Relaxed structures from a DFT study of the etch step (*N)2(*NH)Si(CF3) + HF(g) → (*N)2SiF(CF3) + *NH2 (HF breaking the Si-N back bond (to *NH)) on β-Si3N4(0001) with 6.0 NH2 and 6.0 NH per nm²

They can include metastable forms, forms that only their symmetry keeps from distorting, and reference structures, such as a clean host or a free molecule. Many lattices were held, and may come from another functional. Learned potentials proposed many of the starting structures, and made any amorphous part.

A slab (1 C, 4 F, 44 H, 68 N and 45 Si atoms), relaxed in r2SCAN+rVV10 with the first 60 atoms held:
162
Lattice="13.1581 0 0 -6.5791 11.3953 0 0 0 25" pbc="T T F"
H 10.907 0.976 6
H 6.859 1.361 6
H 1.971 1.461 6
H 4.328 4.775 6
H 0.28 5.159 6
H 8.55 5.26 6
H -2.251 8.573 6
H 6.859 8.958 6
H 1.971 9.058 6
H 4.546 1.866 6.36
H -0.657 2.727 6.36
H 9.269 3.005 6.359
H -2.033 5.664 6.36
H 5.922 6.525 6.36
H 2.689 6.803 6.359
H 4.546 9.463 6.36
H -0.657 10.323 6.36
H -3.89 10.602 6.359
N 8.772 0 7.197
Si 10.487 0.212 7.197
Si 7.731 1.379 7.197
Si 1.52 2.207 7.197
N -0.203 2.392 7.197
N 4.609 2.426 7.197
N 8.752 2.779 7.197
N 2.193 3.798 7.197
Si 3.908 4.011 7.197
Si 1.152 5.177 7.197
Si 8.099 6.006 7.197
N -1.97 6.225 7.197
N 6.376 6.191 7.197
N 2.173 6.577 7.197
N -4.386 7.597 7.197
Si -2.672 7.809 7.197
Si 7.731 8.975 7.197
Si 1.52 9.804 7.197
N -0.203 9.989 7.197
N 4.609 10.023 7.197
N -4.406 10.375 7.197
N 4.386 0 8.649
N 10.985 1.02 8.649
N 1.97 1.372 8.649
N 6.783 1.406 8.649
Si 5.059 1.591 8.649
Si -1.152 2.42 8.649
Si 9.251 3.586 8.649
N -2.193 3.799 8.649
N 4.406 4.818 8.649
N 0.203 5.205 8.649
N 8.549 5.171 8.649
Si -1.52 5.389 8.649
Si 5.427 6.218 8.649
Si 2.672 7.384 8.649
N 4.386 7.597 8.649
N -2.173 8.617 8.649
N 1.97 8.969 8.649
N 6.782 9.003 8.649
Si 5.059 9.188 8.649
Si -1.152 10.017 8.649
Si -3.908 11.183 8.649
N 8.764 0 10.132
Si 10.486 0.2 10.1
Si 7.725 1.386 10.1
N -0.213 2.375 10.118
N 4.608 2.419 10.078
N 8.733 2.792 10.088
Si 3.911 4.008 10.092
Si 1.153 5.18 10.111
Si 8.084 6.011 10.097
N -1.953 6.22 10.087
N 6.366 6.212 10.082
N 2.179 6.582 10.088
N -4.382 7.595 10.132
Si -2.662 7.795 10.101
Si 7.732 8.976 10.098
Si 1.513 9.796 10.104
N -0.211 9.981 10.095
N 4.618 10.015 10.093
N -4.41 10.379 10.081
Si 1.53 2.195 10.171
N 2.199 3.799 10.156
Si 5.042 1.547 11.497
Si -1.233 2.448 11.531
Si 9.197 3.608 11.546
N 4.45 4.82 11.529
Si -1.508 5.386 11.544
Si 5.429 6.244 11.539
Si -3.894 11.16 11.527
N 10.971 1.005 11.558
N 2.09 1.385 11.614
N 6.762 1.428 11.553
N 10.897 3.832 11.566
N 0.208 5.183 11.563
N 8.488 5.175 11.558
Si 2.659 7.379 11.555
N 4.378 7.607 11.644
N -2.161 8.576 11.561
N 1.963 8.964 11.554
N 6.795 9.01 11.553
Si 5.074 9.191 11.555
Si -1.154 9.974 11.55
N -2.18 11.358 11.599
N 4.352 2.385 12.885
N 8.716 2.717 12.939
N -2.019 6.232 12.941
N 6.423 6.272 12.925
N 2.174 6.44 12.894
N -0.16 9.999 12.933
N 4.567 10.059 12.937
N -4.333 10.253 12.891
Si 10.451 0.22 13.017
Si 7.698 1.34 13.013
N -0.42 2.666 12.998
Si 3.93 4.131 13.003
Si 1.137 5.062 13.048
Si 8.106 6.016 13.019
Si -2.683 7.808 13.027
Si 7.735 8.96 13.013
Si 1.525 9.78 13.022
N 2.168 11.376 13.147
N 2.264 3.761 13.245
N 8.773 7.591 13.184
Si 2.416 2.042 13.281
H -0.043 1.851 13.45
H 9.487 2.66 13.607
H -0.998 3.181 13.648
H -2.483 5.603 13.599
H 6.089 6.969 13.593
H 4.189 9.421 13.636
H 4.99 2.112 13.658
H 2.845 6.512 13.657
H -3.811 10.484 13.73
H -0.726 9.97 13.777
F 1.241 1.053 13.96
N 6.659 1.477 14.384
N 4.499 4.924 14.393
H 5.462 5.221 14.442
N 8.665 5.17 14.417
N 2.058 8.94 14.426
N 6.742 8.927 14.424
N 10.819 1.074 14.482
H 8.384 4.209 14.543
N 0.3 5.22 14.536
H -0.574 5.725 14.546
N -2.141 8.616 14.469
H 1.728 7.997 14.587
H 6.118 9.712 14.554
H 11.774 1.162 14.799
H 6.333 0.662 14.884
H -1.269 8.273 14.856
H 6.764 2.259 15.013
H 10.236 0.763 15.25
C 3.108 1.679 15.172
H 0.292 4.427 15.16
H -2.829 8.672 15.207
F 3.474 0.354 15.339
H 4.142 4.57 15.269
H 8.63 5.694 15.281
H 7.245 8.725 15.279
H 2.078 9.477 15.282
F 4.205 2.369 15.643
F 2.163 1.914 16.122

A slab (1 C, 4 F, 44 H, 68 N and 45 Si atoms), relaxed in r2SCAN+rVV10 with the first 60 atoms held:
162
Lattice="13.1581 0 0 -6.5791 11.3953 0 0 0 25" pbc="T T F"
H 10.907 0.976 6
H 6.859 1.361 6
H 1.971 1.461 6
H 4.328 4.775 6
H 0.28 5.159 6
H 8.55 5.26 6
H -2.251 8.573 6
H 6.859 8.958 6
H 1.971 9.058 6
H 4.546 1.866 6.36
H -0.657 2.727 6.36
H 9.269 3.005 6.359
H -2.033 5.664 6.36
H 5.922 6.525 6.36
H 2.689 6.803 6.359
H 4.546 9.463 6.36
H -0.657 10.323 6.36
H -3.89 10.602 6.359
N 8.772 0 7.197
Si 10.487 0.212 7.197
Si 7.731 1.379 7.197
Si 1.52 2.207 7.197
N -0.203 2.392 7.197
N 4.609 2.426 7.197
N 8.752 2.779 7.197
N 2.193 3.798 7.197
Si 3.908 4.011 7.197
Si 1.152 5.177 7.197
Si 8.099 6.006 7.197
N -1.97 6.225 7.197
N 6.376 6.191 7.197
N 2.173 6.577 7.197
N -4.386 7.597 7.197
Si -2.672 7.809 7.197
Si 7.731 8.975 7.197
Si 1.52 9.804 7.197
N -0.203 9.989 7.197
N 4.609 10.023 7.197
N -4.406 10.375 7.197
N 4.386 0 8.649
N 10.985 1.02 8.649
N 1.97 1.372 8.649
N 6.783 1.406 8.649
Si 5.059 1.591 8.649
Si -1.152 2.42 8.649
Si 9.251 3.586 8.649
N -2.193 3.799 8.649
N 4.406 4.818 8.649
N 0.203 5.205 8.649
N 8.549 5.171 8.649
Si -1.52 5.389 8.649
Si 5.427 6.218 8.649
Si 2.672 7.384 8.649
N 4.386 7.597 8.649
N -2.173 8.617 8.649
N 1.97 8.969 8.649
N 6.782 9.003 8.649
Si 5.059 9.188 8.649
Si -1.152 10.017 8.649
Si -3.908 11.183 8.649
Si 10.503 0.203 10.113
Si 7.73 1.381 10.101
N -0.207 2.377 10.127
N 4.614 2.416 10.082
N 8.722 2.792 10.081
Si 3.915 4.005 10.094
Si 1.155 5.176 10.104
Si 8.078 6.014 10.098
N -1.959 6.235 10.079
N 6.357 6.21 10.087
N 2.179 6.579 10.09
N 8.768 7.597 10.119
Si -2.673 7.806 10.094
Si 7.727 8.975 10.099
Si 1.518 9.79 10.11
N -0.205 9.977 10.091
N 4.618 10.009 10.099
N -4.406 10.371 10.075
Si 1.533 2.19 10.163
N 2.202 3.792 10.155
N 2.197 11.392 10.15
Si 5.057 1.544 11.499
Si -1.234 2.485 11.535
Si 9.196 3.631 11.523
N 10.882 3.845 11.473
N 4.432 4.815 11.537
N 0.206 5.171 11.541
Si -1.515 5.391 11.522
N -2.188 8.598 11.548
Si -1.151 9.966 11.543
Si -3.88 11.133 11.522
N 11.006 1.013 11.58
N 2.085 1.351 11.596
N 6.778 1.428 11.564
N 8.486 5.19 11.557
Si 5.425 6.234 11.551
Si 2.643 7.353 11.577
N 1.942 8.945 11.571
N 6.794 9.018 11.558
Si 5.071 9.18 11.563
N -2.168 11.353 11.597
N 4.364 7.595 11.666
N 4.391 2.38 12.88
N 8.762 2.73 12.92
N -1.985 6.231 12.924
N 6.422 6.252 12.929
N 2.151 6.38 12.917
N -0.158 9.993 12.934
N 4.563 10.054 12.939
N -4.349 10.29 12.922
Si 10.468 0.22 13.029
Si 7.73 1.374 13.017
N -0.53 2.929 13.046
Si 3.926 4.085 13.002
Si 1.108 4.97 13.025
Si 8.111 6.02 13.041
Si -2.663 7.785 13.016
Si 7.743 8.96 13.018
Si 1.535 9.795 13.025
Si 2.383 1.951 13.247
N 2.26 3.681 13.242
N -4.367 7.595 13.153
N 2.175 11.39 13.17
H 5.037 2.123 13.65
H -0.097 2.22 13.612
H 9.529 2.682 13.59
H -1.29 3.342 13.574
H 2.887 6.382 13.626
H 6.082 6.928 13.615
H 4.196 9.42 13.647
H -3.616 10.26 13.628
H -1.427 5.926 13.73
H -0.667 10.348 13.735
F 1.041 1.235 13.938
N 6.733 1.587 14.412
N 4.472 4.878 14.408
N 2.088 8.947 14.416
N 6.745 8.887 14.422
N 10.876 1.073 14.483
H 8.353 4.21 14.483
N 0.208 5.23 14.503
H 5.433 5.188 14.466
N 8.466 5.215 14.518
H 1.844 7.971 14.514
N -2.179 8.605 14.453
H 6.161 9.69 14.61
H -1.2 8.606 14.705
F 4.172 0.25 14.78
H 11.847 1.096 14.77
H 9.38 5.423 14.901
H 6.428 0.827 14.999
C 3.229 1.24 14.959
H 6.868 2.424 14.963
H 0.11 4.414 15.092
H 0.577 5.989 15.062
H 10.304 0.782 15.267
H 4.134 4.482 15.274
H -2.757 8.418 15.262
H 7.235 8.594 15.258
H 2.101 9.436 15.299
F 3.911 2.234 15.633
F 2.389 0.733 15.884

A slab (1 C, 4 F, 44 H, 68 N and 45 Si atoms), relaxed in r2SCAN+rVV10 with the first 60 atoms held:
162
Lattice="13.1581 0 0 -6.5791 11.3953 0 0 0 25" pbc="T T F"
H 10.907 0.976 6
H 6.859 1.361 6
H 1.971 1.461 6
H 4.328 4.775 6
H 0.28 5.159 6
H 8.55 5.26 6
H -2.251 8.573 6
H 6.859 8.958 6
H 1.971 9.058 6
H 4.546 1.866 6.36
H -0.657 2.727 6.36
H 9.269 3.005 6.359
H -2.033 5.664 6.36
H 5.922 6.525 6.36
H 2.689 6.803 6.359
H 4.546 9.463 6.36
H -0.657 10.323 6.36
H -3.89 10.602 6.359
N 8.772 0 7.197
Si 10.487 0.212 7.197
Si 7.731 1.379 7.197
Si 1.52 2.207 7.197
N -0.203 2.392 7.197
N 4.609 2.426 7.197
N 8.752 2.779 7.197
N 2.193 3.798 7.197
Si 3.908 4.011 7.197
Si 1.152 5.177 7.197
Si 8.099 6.006 7.197
N -1.97 6.225 7.197
N 6.376 6.191 7.197
N 2.173 6.577 7.197
N -4.386 7.597 7.197
Si -2.672 7.809 7.197
Si 7.731 8.975 7.197
Si 1.52 9.804 7.197
N -0.203 9.989 7.197
N 4.609 10.023 7.197
N -4.406 10.375 7.197
N 4.386 0 8.649
N 10.985 1.02 8.649
N 1.97 1.372 8.649
N 6.783 1.406 8.649
Si 5.059 1.591 8.649
Si -1.152 2.42 8.649
Si 9.251 3.586 8.649
N -2.193 3.799 8.649
N 4.406 4.818 8.649
N 0.203 5.205 8.649
N 8.549 5.171 8.649
Si -1.52 5.389 8.649
Si 5.427 6.218 8.649
Si 2.672 7.384 8.649
N 4.386 7.597 8.649
N -2.173 8.617 8.649
N 1.97 8.969 8.649
N 6.782 9.003 8.649
Si 5.059 9.188 8.649
Si -1.152 10.017 8.649
Si -3.908 11.183 8.649
Si 10.5 0.206 10.116
Si 7.725 1.375 10.1
N -0.209 2.378 10.133
N 4.613 2.416 10.083
N 8.722 2.785 10.081
Si 3.915 4.005 10.096
Si 1.154 5.181 10.106
Si 8.082 6.016 10.096
N -1.96 6.241 10.075
N 6.358 6.204 10.095
N 2.182 6.581 10.093
N 8.768 7.599 10.119
Si -2.672 7.809 10.092
Si 7.727 8.977 10.098
Si 1.519 9.791 10.108
N -0.205 9.973 10.089
N 4.616 10.011 10.097
N -4.403 10.368 10.074
N 2.196 11.39 10.141
Si 1.528 2.192 10.158
N 2.201 3.795 10.157
N 10.888 3.851 11.426
Si 5.059 1.544 11.503
Si -1.244 2.485 11.543
Si 9.208 3.621 11.515
N 4.432 4.811 11.546
N 0.2 5.186 11.544
Si -1.523 5.392 11.514
N -2.179 8.595 11.548
Si -1.144 9.969 11.544
Si -3.876 11.136 11.518
N 10.995 1.018 11.583
N 2.082 1.349 11.582
N 6.775 1.407 11.559
N 8.508 5.197 11.559
Si 5.424 6.229 11.561
Si 2.643 7.357 11.58
N 1.942 8.948 11.569
N 6.791 9.021 11.557
Si 5.065 9.185 11.562
N -2.166 11.351 11.597
N 4.369 7.594 11.673
N 4.385 2.376 12.884
N 8.77 2.753 12.918
N -2.026 6.205 12.933
N 2.149 6.387 12.919
N -0.155 9.989 12.939
N 4.561 10.057 12.935
N -4.345 10.305 12.925
Si 7.746 1.401 13.009
Si 3.905 4.071 13.002
Si 1.101 4.985 13.026
Si 8.12 6.037 13.015
N 6.424 6.252 12.959
Si -2.662 7.787 13.011
Si 7.743 8.981 13.01
Si 1.543 9.813 13.021
N 8.751 0.017 13.14
Si 10.471 0.228 13.056
N -0.592 2.968 13.077
N -4.369 7.613 13.137
Si 2.33 1.946 13.232
N 2.234 3.677 13.23
H -1.381 3.415 13.532
H 2.877 6.393 13.634
H 6.116 6.996 13.593
H 4.173 9.426 13.635
H -3.599 10.25 13.616
H 5.01 2.101 13.662
H -0.22 2.268 13.693
H 8.717 3.401 13.715
H -1.402 5.953 13.713
H -0.625 10.471 13.698
F 0.976 1.24 13.885
N 6.748 1.617 14.407
N 4.438 4.879 14.404
H 5.377 5.252 14.416
N -2.183 8.611 14.443
N 6.745 8.896 14.418
N 2.111 8.992 14.418
N 8.52 5.121 14.453
N 0.206 5.265 14.504
H 6.091 9.659 14.545
N 10.974 0.831 14.58
H 1.866 8.029 14.585
H -1.2 8.712 14.651
F 4.132 0.282 14.789
H 11.964 0.835 14.785
H 9.454 5.32 14.796
C 3.166 1.245 14.943
H 10.533 1.667 14.937
H 6.836 2.506 14.883
H 6.66 0.879 15.091
H 0.078 4.45 15.089
H 0.597 6.013 15.064
H 7.862 5.274 15.209
H 4.14 4.48 15.282
H -2.716 8.388 15.272
H 7.273 8.747 15.27
H 2.278 9.522 15.26
F 3.807 2.259 15.631
F 2.313 0.721 15.85

A slab (1 C, 4 F, 44 H, 68 N and 45 Si atoms), relaxed in r2SCAN+rVV10 with the first 60 atoms held:
162
Lattice="13.1581 0 0 -6.5791 11.3953 0 0 0 25" pbc="T T F"
H 10.907 0.976 6
H 6.859 1.361 6
H 1.971 1.461 6
H 4.328 4.775 6
H 0.28 5.159 6
H 8.55 5.26 6
H -2.251 8.573 6
H 6.859 8.958 6
H 1.971 9.058 6
H 4.546 1.866 6.36
H -0.657 2.727 6.36
H 9.268 3.005 6.359
H -2.033 5.664 6.36
H 5.922 6.525 6.36
H 2.69 6.803 6.359
H 4.546 9.463 6.36
H -0.657 10.323 6.36
H -3.89 10.602 6.359
N 8.772 0 7.197
Si 10.487 0.212 7.197
Si 7.731 1.378 7.197
Si 1.52 2.207 7.197
N -0.203 2.392 7.197
N 4.609 2.426 7.197
N 8.752 2.779 7.197
N 2.193 3.798 7.197
Si 3.908 4.011 7.197
Si 1.152 5.177 7.197
Si 8.099 6.006 7.197
N -1.97 6.225 7.197
N 6.376 6.19 7.197
N 2.173 6.577 7.197
N -4.386 7.597 7.197
Si -2.672 7.809 7.197
Si 7.731 8.975 7.197
Si 1.52 9.804 7.197
N -0.203 9.989 7.197
N 4.609 10.023 7.197
N -4.406 10.375 7.197
N 4.386 0 8.649
N 10.985 1.02 8.649
N 1.97 1.372 8.649
N 6.782 1.406 8.649
Si 5.059 1.591 8.649
Si -1.152 2.42 8.649
Si 9.251 3.586 8.649
N -2.193 3.798 8.649
N 4.406 4.818 8.649
N 0.203 5.205 8.649
N 8.549 5.171 8.649
Si -1.52 5.39 8.649
Si 5.427 6.218 8.649
Si 2.672 7.384 8.649
N 4.386 7.597 8.649
N -2.173 8.617 8.649
N 1.97 8.969 8.649
N 6.782 9.003 8.649
Si 5.059 9.188 8.649
Si -1.152 10.017 8.649
Si -3.908 11.183 8.649
N 8.761 0 10.133
Si 10.484 0.201 10.1
Si 7.726 1.39 10.101
N -0.215 2.374 10.113
N 4.611 2.419 10.08
N 8.736 2.794 10.09
Si 3.913 4.007 10.093
Si 1.156 5.177 10.107
Si 8.085 6.011 10.098
N -1.951 6.221 10.088
N 6.365 6.212 10.082
N 2.178 6.583 10.092
N -4.383 7.596 10.131
Si -2.663 7.795 10.1
Si 7.732 8.978 10.099
Si 1.512 9.797 10.104
N -0.211 9.978 10.094
N 4.615 10.014 10.093
N -4.409 10.38 10.081
Si 1.527 2.193 10.173
N 2.201 3.797 10.155
Si 5.043 1.546 11.499
Si -1.229 2.444 11.535
Si 9.208 3.611 11.548
N 4.45 4.822 11.53
Si -1.506 5.389 11.546
Si 5.432 6.247 11.54
Si -1.154 9.97 11.547
Si -3.891 11.161 11.528
N 10.964 1.008 11.555
N 2.095 1.385 11.615
N 6.764 1.435 11.557
N 10.91 3.832 11.574
N 0.213 5.175 11.561
N 8.495 5.177 11.558
Si 2.658 7.382 11.56
N 4.377 7.609 11.65
N -2.163 8.578 11.556
N 1.955 8.963 11.558
N 6.795 9.012 11.554
Si 5.074 9.196 11.557
N -2.175 11.356 11.605
N 4.353 2.381 12.889
N 8.725 2.725 12.939
N -2.003 6.247 12.935
N 6.431 6.276 12.923
N 2.175 6.449 12.913
N -0.159 9.986 12.93
N 4.566 10.069 12.936
N -4.33 10.251 12.887
Si 10.45 0.232 13.02
Si 7.706 1.353 13.014
N -0.381 2.578 12.974
Si 3.937 4.126 13.003
Si 1.141 5.065 13.032
Si 8.116 6.015 13.023
Si -2.679 7.813 13.027
Si 7.739 8.96 13.013
Si 1.529 9.787 13.023
N 2.267 3.77 13.248
N -4.381 7.591 13.19
N 2.164 11.381 13.152
Si 2.406 2.044 13.285
H -0.04 1.74 13.408
H 9.499 2.657 13.604
H -2.391 5.614 13.634
H 2.889 6.478 13.64
H 6.101 6.978 13.588
H 4.201 9.433 13.644
H 4.983 2.101 13.664
H -0.714 3.248 13.655
H -3.767 10.436 13.709
H -0.705 10.154 13.767
F 1.282 1.022 13.984
N 6.67 1.497 14.39
N 4.507 4.932 14.388
H 5.468 5.24 14.412
N 8.663 5.173 14.422
N 6.742 8.932 14.423
N 2.071 8.953 14.428
N 10.793 1.092 14.481
H 8.412 4.204 14.549
N 0.17 5.075 14.453
N -2.171 8.644 14.464
H -0.444 5.855 14.626
H 1.776 7.997 14.572
H 6.134 9.73 14.553
H 11.733 1.305 14.776
H -1.231 8.458 14.789
H 6.415 0.698 14.952
H 6.751 2.318 14.973
C 3.111 1.72 15.186
H -2.819 8.577 15.238
H 10.243 0.764 15.264
H 4.191 4.547 15.266
H 0.613 4.729 15.294
H 8.645 5.694 15.288
H 7.251 8.735 15.276
H 2.093 9.479 15.29
F 3.474 0.4 15.375
F 4.21 2.413 15.657
F 2.161 1.976 16.129
